Relaxed structures: Ta(110) on CaF2(111) (fluorite structure)

The metal film is strained to fit the substrate, and the learned potential PET-MAD placed it. DFT then relaxed the substrate's upper half and the film's two nearest planes, with the rest of the film rigid.

The substrate's slab alone (15 Ca and 30 F atoms), relaxed in r2SCAN+rVV10:
45
Lattice="5.7447 3.3167 0 -7.6596 6.6334 0 0 0 28.4875" pbc="T T F"
F 0.005 2.212 5.5
F -5.74 5.528 5.5
F -1.91 5.528 5.5
F 1.919 5.528 5.5
F -3.825 8.845 5.5
Ca -3.829 4.42 6.313
Ca 0.001 4.42 6.313
Ca 3.831 4.421 6.313
Ca -5.743 7.737 6.313
Ca -1.914 7.737 6.313
F -1.913 3.316 7.116
F 1.917 3.316 7.116
F -7.657 6.633 7.116
F -3.827 6.633 7.116
F 0.002 6.633 7.116
F 1.915 1.105 8.659
F -3.829 4.422 8.659
F 0.001 4.422 8.659
F 3.83 4.422 8.659
F -1.914 7.739 8.659
Ca 0 0 9.454
Ca -1.915 3.317 9.454
Ca 1.915 3.317 9.454
Ca -3.83 6.633 9.454
Ca 0 6.633 9.454
F 0 2.211 10.252
F 3.83 2.211 10.252
F -5.745 5.528 10.252
F -1.915 5.528 10.252
F 1.915 5.528 10.252
F -1.917 3.314 11.797
F 1.913 3.314 11.797
F -3.832 6.631 11.797
F -0.002 6.631 11.797
F -1.917 9.948 11.797
Ca -0.004 2.21 12.597
Ca 3.825 2.21 12.597
Ca -5.749 5.526 12.597
Ca -1.919 5.526 12.597
Ca 1.91 5.526 12.597
F 1.911 1.103 13.413
F -3.833 4.42 13.413
F -0.004 4.42 13.413
F 3.826 4.42 13.413
F -1.919 7.736 13.413

The strained film alone (32 Ta atoms), relaxed in r2SCAN+rVV10:
32
Lattice="5.7447 3.3167 0 -7.6596 6.6334 0 0 0 28.4875" pbc="T T F"
Ta -0.148 1.547 15.909
Ta -2.781 2.791 15.909
Ta 2.724 3.206 15.909
Ta 0.091 4.449 15.909
Ta -2.542 5.693 15.909
Ta -5.175 6.937 15.909
Ta 0.331 7.352 15.909
Ta -2.302 8.595 15.909
Ta 1.287 2.374 18.093
Ta -1.346 3.618 18.093
Ta 4.16 4.032 18.093
Ta -3.979 4.861 18.092
Ta 1.527 5.276 18.093
Ta -6.612 6.105 18.093
Ta -1.106 6.52 18.093
Ta -3.739 7.764 18.093
Ta -0.147 1.542 20.371
Ta -2.78 2.786 20.371
Ta 2.725 3.201 20.371
Ta 0.092 4.444 20.371
Ta -2.541 5.688 20.371
Ta -5.174 6.932 20.371
Ta 0.331 7.347 20.371
Ta -2.301 8.59 20.371
Ta 1.289 2.371 22.701
Ta -1.344 3.615 22.701
Ta 4.161 4.03 22.701
Ta -3.977 4.859 22.701
Ta 1.528 5.274 22.701
Ta -6.61 6.103 22.701
Ta -1.105 6.517 22.701
Ta -3.738 7.761 22.701
